Relaxed structures from a DFT study of N on O's site in free-standing monolayer SnO

They can include metastable forms and reference structures, such as a clean host or a free molecule. Learned potentials proposed many of the starting structures, and made any amorphous part.

A slab (NO49Sn50, charge +1), relaxed in r2SCAN+rVV10:
100
Lattice="18.7767 0 0 0 18.7767 0 0 0 18" pbc="T T F"
Sn 13.06 1.735 7.54
Sn 9.513 1.785 7.496
Sn 5.794 1.909 7.508
Sn 5.761 5.704 7.529
Sn 9.571 5.81 7.491
Sn 13.157 5.735 7.573
Sn 1.773 9.169 7.599
Sn 5.56 9.289 7.584
Sn 9.448 9.555 7.609
Sn 5.506 13.038 7.646
Sn 1.893 13.175 7.62
Sn 9.223 16.733 7.613
Sn 13.095 16.657 7.552
Sn 16.755 1.766 7.676
Sn 16.711 5.564 7.664
Sn 16.935 9.398 7.651
Sn 13.253 9.624 7.66
Sn 9.212 13.099 7.693
Sn 13.218 13.206 7.68
Sn 17.137 13.272 7.677
Sn 17.02 16.986 7.717
Sn 1.773 5.394 7.846
Sn 5.516 16.979 7.804
Sn 2.088 17.203 7.993
O 3.746 2.521 8.176
Sn 1.875 2.038 8.513
O 9.557 3.819 8.498
O 13.057 3.719 8.577
O 5.942 3.79 8.636
O 7.702 5.767 8.64
O 1.825 11.149 8.588
O 13.005 18.514 8.643
O 7.748 1.871 8.725
O 9.54 7.694 8.732
O 13.204 7.704 8.708
O 7.489 9.389 8.67
O 11.181 13.177 8.699
O 5.491 14.983 8.744
O 11.148 16.622 8.657
O 15.038 16.781 8.654
O 9.402 18.61 8.685
O 14.782 1.692 8.85
O 11.258 1.751 8.819
N 18.692 1.859 8.847
O 16.592 3.625 8.807
O 3.867 5.548 8.757
O 11.359 5.769 8.805
O 5.658 7.477 8.839
O 16.804 7.474 8.787
O 3.601 9.166 8.766
O 11.369 9.633 8.786
O 5.447 11.093 8.786
O 17.106 11.339 8.753
O 15.274 13.289 8.769
O 2.014 15.202 8.785
O 18.534 5.448 8.874
O 14.879 5.643 8.91
O 1.768 7.223 8.891
O 0 9.239 8.884
O 15.123 9.555 8.876
O 7.271 13.026 8.904
O 3.655 13.057 8.876
O 9.116 14.936 8.897
O 17.19 15.201 8.899
O 7.313 16.965 8.923
O 5.558 0.345 8.992
O 9.302 11.306 8.955
O 13.281 11.49 8.966
O 0.203 13.236 8.975
O 13.171 14.935 8.993
O 0.241 17.217 9.03
O 16.776 18.724 9.039
O 3.896 17.004 9.322
O 2.29 0.352 9.506
O 1.834 3.846 9.479
Sn 7.783 3.825 9.793
Sn 11.283 3.767 9.843
Sn 4.122 3.819 9.925
Sn 7.621 7.562 9.896
Sn 11.36 7.677 9.936
Sn 3.607 11.09 9.927
Sn 11.216 18.575 9.88
Sn 7.618 0.094 9.983
Sn 14.764 3.662 9.958
Sn 3.748 7.389 9.985
Sn 18.651 7.387 10.034
Sn 14.98 7.587 9.998
Sn 0.112 11.222 9.974
Sn 7.367 11.152 10.009
Sn 11.279 11.399 10.028
Sn 15.213 11.421 10.014
Sn 11.176 14.941 9.991
Sn 7.308 14.956 10.046
Sn 15.135 15.068 10.005
Sn 14.795 18.609 9.968
Sn 3.76 14.899 10.097
Sn 0.198 15.134 10.091
Sn 18.389 3.731 10.16
Sn 18.565 0.11 10.26
Sn 4.113 18.733 10.509

A slab (NO49Sn50, charge +1), relaxed in rev-vdW-DF2:
100
Lattice="19.0771 0 0 0 19.0771 0 0 0 18" pbc="T T F"
Sn 5.764 1.931 7.818
Sn 9.702 2.062 7.794
Sn 5.604 5.6 7.811
Sn 1.825 5.654 7.792
Sn 9.568 5.753 7.817
Sn 17.165 5.841 7.787
Sn 13.493 5.895 7.824
Sn 5.596 9.421 7.818
Sn 9.395 9.397 7.812
Sn 1.945 9.6 7.832
Sn 13.364 9.576 7.812
Sn 17.334 9.712 7.822
Sn 9.401 13.21 7.82
Sn 13.192 13.193 7.812
Sn 5.786 13.385 7.82
Sn 17.2 13.377 7.821
Sn 2.054 13.502 7.822
Sn 13.182 17.017 7.823
Sn 16.949 16.968 7.772
Sn 2.012 17.161 7.772
Sn 9.59 17.201 7.83
Sn 5.923 17.299 7.816
Sn 13.441 1.95 7.858
Sn 1.79 1.736 7.991
Sn 16.963 1.758 7.966
O 18.985 17.101 8.754
O 9.694 0.161 8.923
O 7.755 2.047 8.873
O 17.045 3.785 8.856
O 13.529 3.961 8.939
O 7.556 5.635 8.893
O 11.58 5.848 8.929
O 1.839 7.569 8.895
O 17.328 7.778 8.92
O 11.364 9.46 8.885
O 15.402 9.681 8.901
O 5.66 11.391 8.9
O 2.04 11.597 8.935
O 15.188 13.27 8.87
O 0.132 13.516 8.94
O 9.481 15.2 8.888
O 5.895 15.389 8.93
O 3.99 17.286 8.902
O 13.302 19.016 8.895
N 18.891 1.715 9.001
O 3.713 1.806 8.976
O 11.618 2.058 9.048
O 1.762 3.664 8.987
O 3.651 5.561 9.008
O 19.002 5.636 9.029
O 5.545 7.456 8.994
O 7.444 9.352 9.009
O 9.346 11.249 8.999
O 11.246 13.149 9.014
O 13.141 15.05 8.994
O 15.032 16.944 9.008
O 16.923 18.832 8.993
O 5.861 0.139 9.089
O 5.638 3.727 9.097
O 9.672 3.937 9.08
O 15.398 5.906 9.083
O 9.464 7.546 9.105
O 13.473 7.783 9.088
O 3.745 9.487 9.113
O 0.152 9.678 9.119
O 13.277 11.363 9.114
O 17.316 11.59 9.09
O 7.579 13.286 9.127
O 3.954 13.502 9.059
O 17.085 15.193 9.101
O 2.039 15.422 9.076
O 11.382 17.117 9.142
O 7.792 17.318 9.096
O 1.864 18.926 9.132
O 15.214 1.835 9.246
Sn 18.923 3.7 10.003
Sn 18.919 18.86 10.025
Sn 0.023 15.332 10.142
Sn 11.486 0.051 10.182
Sn 7.804 0.165 10.18
Sn 3.734 3.72 10.206
Sn 7.672 3.836 10.169
Sn 15.28 3.932 10.225
Sn 11.592 3.964 10.18
Sn 3.7 7.525 10.19
Sn 7.5 7.493 10.186
Sn 0.044 7.687 10.181
Sn 11.463 7.67 10.185
Sn 15.398 7.823 10.187
Sn 7.502 11.31 10.196
Sn 11.297 11.291 10.19
Sn 3.862 11.494 10.186
Sn 15.28 11.477 10.176
Sn 0.151 11.613 10.208
Sn 11.3 15.11 10.195
Sn 15.096 15.083 10.18
Sn 7.692 15.285 10.196
Sn 3.989 15.399 10.178
Sn 15.07 18.871 10.228
Sn 3.92 19.048 10.21

A slab (NO49Sn50, net moment 1 μB), relaxed in rev-vdW-DF2:
100
Lattice="19.0771 0 0 0 19.0771 0 0 0 18" pbc="T T F"
Sn 5.684 1.743 7.846
Sn 9.541 1.922 7.814
Sn 13.393 2.08 7.846
Sn 2.086 5.712 7.788
Sn 5.682 5.684 7.831
Sn 9.372 5.718 7.836
Sn 13.293 5.796 7.828
Sn 17.26 5.778 7.789
Sn 13.311 9.413 7.812
Sn 9.423 9.539 7.812
Sn 17.271 9.466 7.814
Sn 1.975 9.627 7.812
Sn 5.702 9.678 7.814
Sn 13.356 13.206 7.815
Sn 9.643 13.335 7.811
Sn 17.094 13.28 7.811
Sn 1.816 13.447 7.811
Sn 5.774 13.48 7.81
Sn 1.826 17.116 7.788
Sn 5.803 17.109 7.827
Sn 9.703 17.182 7.834
Sn 13.37 17.205 7.831
Sn 16.972 17.172 7.786
Sn 1.915 1.787 7.918
Sn 17.152 2.01 7.916
O 16.991 0.029 8.938
O 13.394 0.15 8.936
O 5.665 3.667 8.943
O 2.067 3.766 8.935
O 0.195 5.707 8.908
O 15.285 5.83 8.875
O 2.063 7.668 8.909
O 5.68 7.707 8.879
O 11.333 9.445 8.938
O 15.312 9.4 8.896
O 7.743 13.433 8.949
O 3.78 13.507 8.894
O 13.367 15.176 8.877
O 16.996 15.228 8.923
O 3.812 17.072 8.867
O 18.876 17.177 8.888
O 9.656 0.033 9.004
O 7.615 1.801 8.977
N 19.07 1.896 9.003
O 11.466 2.039 8.981
O 9.425 3.807 9.018
O 11.293 5.763 8.951
O 9.338 7.631 8.995
O 0.121 9.536 9.025
O 3.844 9.702 9.043
O 13.343 11.246 9.016
O 17.189 11.343 8.992
O 9.531 11.433 8.998
O 1.891 11.575 8.988
O 5.728 11.639 9.007
O 15.216 13.194 9.037
O 18.96 13.382 9.01
O 9.732 15.254 8.976
O 7.799 17.143 8.964
O 3.797 1.705 9.101
O 15.274 2.102 9.107
O 13.33 3.986 9.083
O 17.209 3.979 9.056
O 3.902 5.707 9.131
O 7.475 5.678 9.096
O 13.282 7.606 9.125
O 17.326 7.592 9.056
O 7.536 9.639 9.054
O 11.52 13.234 9.059
O 1.767 15.314 9.067
O 5.815 15.295 9.116
O 11.583 17.217 9.11
O 15.146 17.177 9.127
O 1.865 18.9 9.07
O 5.763 18.921 9.085
Sn 0.105 3.82 10.084
Sn 18.96 19.052 10.084
Sn 11.527 0.105 10.186
Sn 15.2 0.08 10.212
Sn 3.858 3.726 10.213
Sn 7.543 3.724 10.187
Sn 11.372 3.896 10.188
Sn 15.275 4.004 10.214
Sn 0.169 7.6 10.156
Sn 11.306 7.616 10.184
Sn 15.307 7.609 10.169
Sn 3.871 7.701 10.172
Sn 7.495 7.671 10.188
Sn 11.429 11.327 10.186
Sn 15.267 11.285 10.165
Sn 0.002 11.461 10.184
Sn 7.637 11.547 10.186
Sn 3.81 11.617 10.162
Sn 11.561 15.213 10.186
Sn 15.181 15.188 10.172
Sn 3.788 15.295 10.167
Sn 7.779 15.276 10.183
Sn 18.908 15.302 10.153
Sn 3.81 18.888 10.214
Sn 7.716 19.018 10.187

A slab (NO49Sn50, charge -1), relaxed in rev-vdW-DF2:
100
Lattice="19.0771 0 0 0 19.0771 0 0 0 18" pbc="T T F"
Sn 5.491 1.82 7.849
Sn 1.779 1.851 7.828
Sn 9.535 1.91 7.848
Sn 17.302 1.947 7.827
Sn 13.581 1.992 7.848
Sn 9.453 5.528 7.847
Sn 5.638 5.647 7.837
Sn 13.382 5.699 7.835
Sn 1.978 5.857 7.807
Sn 17.245 5.893 7.803
Sn 9.485 9.425 7.831
Sn 13.176 9.438 7.828
Sn 5.873 9.583 7.825
Sn 17.132 9.576 7.835
Sn 2.025 9.662 7.834
Sn 17.043 13.232 7.834
Sn 1.943 13.314 7.836
Sn 13.198 13.305 7.823
Sn 5.908 13.442 7.829
Sn 9.594 13.451 7.83
Sn 1.837 16.986 7.802
Sn 17.095 17.029 7.805
Sn 5.703 17.184 7.835
Sn 13.426 17.246 7.835
Sn 9.619 17.363 7.847
O 7.494 1.85 8.894
O 11.575 1.969 8.891
O 1.921 3.936 8.866
O 17.261 4.035 8.925
O 11.409 5.57 8.948
O 0.097 5.971 8.917
O 5.786 7.63 8.918
O 15.106 9.513 8.914
O 0.053 9.648 8.905
O 9.541 11.437 8.852
O 19.017 13.247 8.902
O 3.974 13.373 8.908
O 13.277 15.261 8.913
O 18.98 16.912 8.91
O 1.823 18.841 8.926
O 17.154 18.944 8.87
O 13.543 0.113 9.008
O 5.523 3.703 9.007
O 7.505 5.537 9.023
O 15.301 5.862 8.963
O 9.438 7.417 8.969
O 13.231 7.564 9.049
O 2.056 7.828 9.026
O 4.011 9.678 8.981
O 13.124 11.342 8.971
O 5.953 11.54 8.977
O 15.056 13.216 8.982
O 17.012 15.067 9.029
O 5.858 15.315 9.047
O 9.638 15.465 8.959
O 3.787 17.017 8.961
O 7.671 17.317 8.957
O 11.56 17.356 9.027
O 9.592 0.135 9.141
O 3.599 1.807 9.126
N 0.002 1.899 9.109
O 15.478 1.998 9.119
O 9.478 3.685 9.144
O 13.507 3.859 9.081
O 3.833 5.804 9.104
O 17.177 7.784 9.096
O 11.272 9.39 9.09
O 7.706 9.49 9.132
O 17.053 11.389 9.116
O 2.016 11.506 9.12
O 11.369 13.39 9.136
O 7.813 13.485 9.093
O 1.902 15.102 9.102
O 15.23 17.087 9.097
O 5.573 19.027 9.077
Sn 0.053 3.83 10.145
Sn 19.027 19.044 10.146
Sn 15.404 0.011 10.195
Sn 7.564 0.057 10.188
Sn 11.589 0.145 10.188
Sn 7.479 3.673 10.189
Sn 3.666 3.797 10.198
Sn 11.511 3.758 10.187
Sn 15.442 3.936 10.194
Sn 7.595 7.508 10.186
Sn 11.339 7.468 10.191
Sn 3.919 7.729 10.185
Sn 15.219 7.674 10.183
Sn 0.082 7.753 10.163
Sn 11.319 11.388 10.191
Sn 15.083 11.359 10.17
Sn 19.073 11.448 10.183
Sn 3.99 11.531 10.171
Sn 7.762 11.491 10.192
Sn 18.991 15.136 10.163
Sn 3.865 15.208 10.182
Sn 15.146 15.165 10.183
Sn 7.745 15.412 10.191
Sn 11.474 15.379 10.184
Sn 3.641 18.943 10.194

A slab (NO49Sn50, charge -2, net moment 1 μB), relaxed in rev-vdW-DF2:
100
Lattice="19.0771 0 0 0 19.0771 0 0 0 18" pbc="T T F"
Sn 13.522 17.241 7.647
Sn 9.468 17.31 7.64
Sn 9.502 1.8 7.745
Sn 13.563 1.815 7.761
Sn 5.463 1.916 7.801
Sn 17.384 1.944 7.794
Sn 1.832 1.972 7.835
Sn 9.578 5.474 7.807
Sn 13.323 5.56 7.792
Sn 5.775 5.739 7.781
Sn 17.111 5.865 7.757
Sn 1.943 5.972 7.755
Sn 9.618 9.512 7.798
Sn 13.18 9.532 7.787
Sn 1.954 9.59 7.836
Sn 6.016 9.568 7.823
Sn 16.962 9.583 7.835
Sn 9.641 13.603 7.817
Sn 13.203 13.556 7.821
Sn 1.954 13.144 7.861
Sn 17.078 13.286 7.876
Sn 5.872 13.352 7.854
Sn 1.912 16.997 7.905
Sn 17.325 17.002 7.866
Sn 5.535 17.103 7.891
O 11.496 17.782 8.098
O 11.527 1.799 8.722
O 7.409 1.87 8.845
O 19.073 6.039 8.79
O 4.063 9.589 8.85
O 18.96 9.586 8.849
O 9.625 11.547 8.797
O 17.361 18.969 8.849
O 5.573 3.854 8.948
O 17.232 4.037 8.901
O 1.933 4.116 8.858
O 3.893 5.955 8.928
O 9.604 7.436 8.852
O 13.2 7.532 8.865
O 13.167 11.518 8.859
O 3.925 13.136 8.948
O 19.072 13.119 8.942
O 1.906 18.967 8.9
O 5.443 0.011 8.951
O 15.544 1.905 9.01
O 9.504 3.568 9.05
O 13.48 3.645 8.997
O 11.455 5.453 9.011
O 7.672 5.555 8.97
O 15.171 5.737 8.966
O 5.964 7.656 8.956
O 16.984 7.733 9.042
O 14.997 9.553 9.009
O 6.033 11.466 9.026
O 15.059 13.423 8.99
O 7.826 13.529 9.038
O 1.962 14.969 9.039
O 13.25 15.52 9.013
O 9.634 15.614 9.022
O 15.497 17.073 9.042
O 7.379 17.218 9.008
O 13.656 19.033 8.967
O 9.364 19.069 9.003
N 0.072 2.012 9.118
O 1.982 7.844 9.113
O 7.889 9.515 9.129
O 11.374 9.485 9.087
O 16.947 11.429 9.095
O 11.405 13.544 9.109
O 17.205 15.033 9.145
O 5.692 15.149 9.084
O 0.086 16.916 9.103
O 3.621 1.995 9.152
O 1.97 11.296 9.197
O 3.73 16.999 9.209
Sn 11.52 18.898 9.937
Sn 7.459 0.031 10.112
Sn 11.509 3.515 10.121
Sn 7.539 3.672 10.119
Sn 15.39 3.803 10.133
Sn 0.037 3.946 10.107
Sn 3.719 3.981 10.138
Sn 7.794 7.516 10.147
Sn 11.413 7.473 10.122
Sn 15.075 7.611 10.142
Sn 3.973 7.75 10.132
Sn 19.012 7.732 10.119
Sn 15.506 19.033 10.131
Sn 0.057 0.084 10.175
Sn 19.001 11.344 10.188
Sn 4.002 11.355 10.176
Sn 7.882 11.532 10.169
Sn 15.004 11.492 10.154
Sn 11.393 11.552 10.151
Sn 0.044 15.047 10.232
Sn 3.823 15.056 10.246
Sn 15.21 15.284 10.211
Sn 7.689 15.406 10.196
Sn 3.662 19.073 10.218
Sn 11.447 15.474 10.36
